Relaxed structures: P63/mmc ScAl3C3(0001) on P63mc ZnO(11-20)

6 cells of ScAl3C3(0001) on 2 of ZnO(11-20), with [01-10] along [1-100]; the film is strained by +3.8% and −3.3% in the plane and +0.1% along its normal. The learned potential PET-MAD placed the film on the substrate, for up to three pairs of terminations. DFT then relaxed up to 6 Å on each side of the interface, with the rest of the substrate held and the rest of the film rigid, and the same atoms of each slab alone.

The interface (54 Al, 54 C, 56 O, 18 Sc and 56 Zn atoms), relaxed in r2SCAN+rVV10:
238
Lattice="0 5.5981 0 -10.4037 0 0 0 0 60.48" pbc="T T F"
O -7.161 0.98 6.948
O -1.96 0.98 6.948
O -9.762 4.628 6.951
O -4.56 4.628 6.951
Zn -5.339 0.711 7.194
Zn -0.137 0.711 7.194
Zn -7.939 4.895 7.196
Zn -2.737 4.895 7.196
Zn -7.803 1.911 8.519
Zn -2.601 1.911 8.519
Zn -5.202 3.692 8.517
Zn 0 3.692 8.517
O -9.773 1.843 8.57
O -4.571 1.843 8.57
O -7.171 3.761 8.569
O -1.97 3.761 8.569
O -7.186 0.95 10.166
Zn -5.211 0.916 10.2
O -1.984 0.95 10.166
Zn -0.009 0.916 10.2
O -9.786 4.651 10.167
Zn -7.811 4.683 10.201
O -4.584 4.651 10.167
Zn -2.61 4.683 10.201
O -9.776 1.866 11.789
Zn -7.801 1.866 11.789
O -4.574 1.866 11.789
Zn -2.599 1.866 11.789
Zn -10.402 3.732 11.789
O -7.175 3.732 11.789
Zn -5.2 3.732 11.789
O -1.974 3.732 11.789
Zn -10.402 0.933 13.405
O -7.175 0.933 13.405
Zn -5.2 0.933 13.405
O -1.974 0.933 13.405
O -9.776 4.665 13.405
Zn -7.801 4.665 13.405
O -4.574 4.665 13.405
Zn -2.599 4.665 13.405
O -9.776 1.866 15.021
Zn -7.801 1.866 15.021
O -4.574 1.866 15.021
Zn -2.599 1.866 15.021
Zn -10.402 3.732 15.021
O -7.175 3.732 15.021
Zn -5.2 3.732 15.021
O -1.974 3.732 15.021
Zn -10.402 0.933 16.637
O -7.175 0.933 16.637
Zn -5.2 0.933 16.637
O -1.974 0.933 16.637
O -9.776 4.665 16.637
Zn -7.801 4.665 16.637
O -4.574 4.665 16.637
Zn -2.599 4.665 16.637
O -9.776 1.866 18.253
Zn -7.801 1.866 18.253
O -4.574 1.866 18.253
Zn -2.599 1.866 18.253
Zn -10.402 3.732 18.253
O -7.175 3.732 18.253
Zn -5.2 3.732 18.253
O -1.974 3.732 18.253
Zn -10.402 0.933 19.869
O -7.175 0.933 19.869
Zn -5.2 0.933 19.869
O -1.974 0.933 19.869
O -9.776 4.665 19.869
Zn -7.801 4.665 19.869
O -4.574 4.665 19.869
Zn -2.599 4.665 19.869
O -9.776 1.866 21.485
Zn -7.801 1.866 21.485
O -4.574 1.866 21.485
Zn -2.599 1.866 21.485
Zn -10.402 3.732 21.485
O -7.175 3.732 21.485
Zn -5.2 3.732 21.485
O -1.974 3.732 21.485
O -7.117 0.927 23.045
Zn -7.865 4.72 23.009
Zn -5.126 0.931 23.095
O -2.003 0.911 23.14
Zn -0.052 0.902 23.07
Zn -2.549 4.608 23.138
O -4.52 4.68 23.059
O -9.823 4.622 23.167
Zn -7.898 1.977 24.463
O -4.428 1.968 24.617
O -7.171 3.789 24.581
Zn -5.202 3.762 24.641
O -9.834 1.767 24.733
O -1.937 3.655 24.786
Zn -2.458 1.738 24.91
Zn -10.368 3.684 24.865
Zn -5.254 1.215 26.142
O -7.222 1.265 26.144
Zn -7.532 4.973 26.072
Zn -2.877 4.606 26.196
O -4.843 4.853 26.205
Zn -10.347 0.635 26.308
O -1.863 0.666 26.498
O -9.435 4.362 26.494
Zn -8.252 2.662 27.174
O -9.411 1.322 27.866
O -6.992 4.075 27.854
O -4.966 1.357 28
O -3.147 3.97 28.042
Sc -5.027 4.916 28.404
Zn -3.432 2.218 29.003
Sc -1.713 5.081 28.986
Sc -8.468 5.211 28.959
Zn -6.405 2.255 29.158
Zn -10.26 2.325 29.358
C -6.824 0.501 30.251
C -3.229 0.482 30.255
C -1.512 3.34 30.398
C -8.547 3.372 30.385
C -10.253 0.513 30.471
C -5.043 3.279 30.468
Al -4.998 1.281 31.024
Al -6.779 4.226 30.998
Al -3.322 4.19 31.001
Al -1.606 1.433 31.063
Al -8.451 1.474 31.057
Al -10.229 4.24 31.086
Al -10.232 0.544 32.95
Al -5.044 3.304 32.858
C -5.025 1.371 33.036
C -6.769 4.205 33.03
C -3.301 4.195 33.021
Al -6.767 0.524 33.125
Al -3.289 0.517 33.144
C -8.487 1.414 33.056
C -1.575 1.408 33.063
Al -8.503 3.345 33.053
Al -1.558 3.336 33.052
C -10.234 4.212 33.08
Al -8.498 1.417 35.057
Al -5.03 1.417 35.057
Al -1.562 1.417 35.057
Al -10.232 4.216 35.057
Al -6.764 4.216 35.057
Al -3.296 4.216 35.057
C -10.231 0.509 35.763
C -6.763 0.509 35.763
C -3.296 0.509 35.763
C -8.497 3.308 35.763
C -5.029 3.308 35.763
C -1.562 3.308 35.763
Sc -10.231 2.339 37.227
Sc -6.763 2.339 37.227
Sc -3.295 2.339 37.227
Sc -8.497 5.138 37.227
Sc -5.029 5.138 37.227
Sc -1.561 5.138 37.227
C -8.497 1.369 38.69
C -5.029 1.369 38.69
C -1.561 1.369 38.69
C -10.231 4.168 38.69
C -6.763 4.168 38.69
C -3.295 4.168 38.69
Al -10.231 0.461 39.395
Al -6.763 0.461 39.395
Al -3.295 0.461 39.395
Al -8.497 3.26 39.395
Al -5.029 3.26 39.395
Al -1.562 3.26 39.395
C -10.232 0.476 41.403
C -6.764 0.476 41.403
C -3.296 0.476 41.403
Al -8.498 1.348 41.403
Al -5.03 1.348 41.403
Al -1.562 1.348 41.403
C -8.498 3.275 41.403
C -5.03 3.275 41.403
C -1.562 3.275 41.403
Al -10.232 4.147 41.403
Al -6.764 4.147 41.403
Al -3.296 4.147 41.403
Al -10.232 0.461 43.411
Al -6.764 0.461 43.411
Al -3.296 0.461 43.411
Al -8.498 3.26 43.411
Al -5.03 3.26 43.411
Al -1.562 3.26 43.411
C -8.498 1.369 44.117
C -5.03 1.369 44.117
C -1.562 1.369 44.117
C -10.232 4.168 44.117
C -6.764 4.168 44.117
C -3.296 4.168 44.117
Sc -10.232 2.339 45.58
Sc -6.764 2.339 45.58
Sc -3.296 2.339 45.58
Sc -8.498 5.138 45.58
Sc -5.03 5.138 45.58
Sc -1.562 5.138 45.58
C -10.232 0.509 47.043
C -6.764 0.509 47.043
C -3.296 0.509 47.043
C -8.498 3.308 47.043
C -5.03 3.308 47.043
C -1.562 3.308 47.043
Al -8.499 1.417 47.749
Al -5.031 1.417 47.749
Al -1.563 1.417 47.749
Al -10.233 4.216 47.749
Al -6.765 4.216 47.749
Al -3.297 4.216 47.749
C -8.5 1.41 49.715
C -5.032 1.41 49.715
C -1.564 1.41 49.715
Al -8.501 3.334 49.72
Al -5.033 3.334 49.72
Al -1.565 3.334 49.72
Al -10.234 0.528 49.842
Al -6.766 0.528 49.842
Al -3.298 0.528 49.842
C -10.234 4.192 49.802
C -6.766 4.192 49.802
C -3.299 4.192 49.802
Al -8.5 1.347 51.687
Al -5.032 1.347 51.687
Al -1.564 1.347 51.687
Al -10.235 4.291 51.909
Al -6.767 4.291 51.909
Al -3.299 4.291 51.909
C -10.233 0.613 52.229
C -6.765 0.613 52.229
C -3.297 0.613 52.229
C -8.498 3.192 52.624
C -5.03 3.192 52.624
C -1.562 3.192 52.624
Sc -10.234 2.184 53.601
Sc -6.766 2.184 53.601
Sc -3.298 2.184 53.601

The strained slab of P63/mmc ScAl3C3(0001) alone (54 Al, 54 C and 18 Sc atoms), relaxed in r2SCAN+rVV10:
126
Lattice="0 5.5981 0 -10.4037 0 0 0 0 38.4" pbc="T T F"
Sc -8.457 4.987 7.008
Sc -4.989 4.987 7.008
Sc -1.521 4.987 7.008
C -10.191 0.382 7.955
C -6.723 0.382 7.955
C -3.255 0.382 7.955
C -8.457 3.376 8.347
C -4.989 3.376 8.347
C -1.521 3.376 8.347
Al -8.457 1.469 8.715
Al -4.989 1.469 8.715
Al -1.522 1.469 8.715
Al -10.191 4.114 8.903
Al -6.723 4.114 8.903
Al -3.255 4.114 8.903
C -8.457 1.372 10.799
C -4.989 1.371 10.799
C -1.521 1.371 10.799
Al -8.457 3.31 10.764
Al -4.989 3.309 10.763
Al -1.521 3.309 10.763
Al -10.191 0.506 10.906
Al -6.723 0.506 10.906
Al -3.255 0.507 10.906
C -10.191 4.187 10.884
C -6.723 4.187 10.884
C -3.255 4.187 10.885
Al -8.457 1.399 12.854
Al -4.989 1.399 12.854
Al -1.521 1.399 12.854
Al -10.191 4.198 12.854
Al -6.723 4.198 12.854
Al -3.255 4.198 12.854
C -10.19 0.491 13.56
C -6.723 0.491 13.56
C -3.255 0.491 13.56
C -8.456 3.29 13.56
C -4.989 3.29 13.56
C -1.521 3.29 13.56
Sc -10.19 2.321 15.023
Sc -6.722 2.321 15.023
Sc -3.254 2.321 15.023
Sc -8.456 5.12 15.023
Sc -4.988 5.12 15.023
Sc -1.52 5.12 15.023
C -8.456 1.351 16.487
C -4.988 1.351 16.487
C -1.52 1.351 16.487
C -10.19 4.15 16.487
C -6.722 4.15 16.487
C -3.254 4.15 16.487
Al -10.19 0.443 17.192
Al -6.722 0.443 17.192
Al -3.254 0.443 17.192
Al -8.456 3.242 17.192
Al -4.988 3.242 17.192
Al -1.52 3.242 17.192
C -10.191 0.458 19.2
C -6.723 0.458 19.2
C -3.255 0.458 19.2
Al -8.457 1.33 19.2
Al -4.989 1.33 19.2
Al -1.522 1.33 19.2
C -8.457 3.257 19.2
C -4.989 3.257 19.2
C -1.521 3.257 19.2
Al -10.191 4.129 19.2
Al -6.723 4.129 19.2
Al -3.255 4.129 19.2
Al -10.191 0.443 21.208
Al -6.723 0.443 21.208
Al -3.256 0.443 21.208
Al -8.457 3.242 21.208
Al -4.989 3.242 21.208
Al -1.522 3.242 21.208
C -8.457 1.351 21.914
C -4.989 1.351 21.914
C -1.521 1.351 21.914
C -10.191 4.149 21.914
C -6.723 4.149 21.914
C -3.255 4.149 21.914
Sc -10.191 2.321 23.377
Sc -6.723 2.321 23.377
Sc -3.255 2.321 23.377
Sc -8.457 5.12 23.377
Sc -4.989 5.12 23.377
Sc -1.521 5.12 23.377
C -10.191 0.491 24.84
C -6.723 0.491 24.84
C -3.255 0.491 24.84
C -8.457 3.29 24.84
C -4.989 3.29 24.84
C -1.521 3.29 24.84
Al -8.458 1.399 25.546
Al -4.99 1.399 25.546
Al -1.522 1.399 25.546
Al -10.192 4.198 25.546
Al -6.724 4.198 25.546
Al -3.256 4.198 25.546
C -8.459 1.392 27.512
C -4.991 1.392 27.512
C -1.523 1.392 27.512
Al -8.46 3.315 27.517
Al -4.992 3.315 27.517
Al -1.524 3.315 27.517
Al -10.193 0.509 27.64
Al -6.725 0.509 27.64
Al -3.257 0.509 27.64
C -10.193 4.174 27.599
C -6.725 4.174 27.599
C -3.257 4.174 27.599
Al -8.459 1.329 29.484
Al -4.991 1.329 29.484
Al -1.523 1.329 29.484
Al -10.194 4.273 29.706
Al -6.726 4.273 29.706
Al -3.258 4.273 29.706
C -10.192 0.594 30.026
C -6.724 0.594 30.026
C -3.256 0.594 30.026
C -8.457 3.174 30.421
C -4.989 3.174 30.421
C -1.521 3.174 30.421
Sc -10.193 2.166 31.398
Sc -6.725 2.166 31.398
Sc -3.257 2.166 31.398
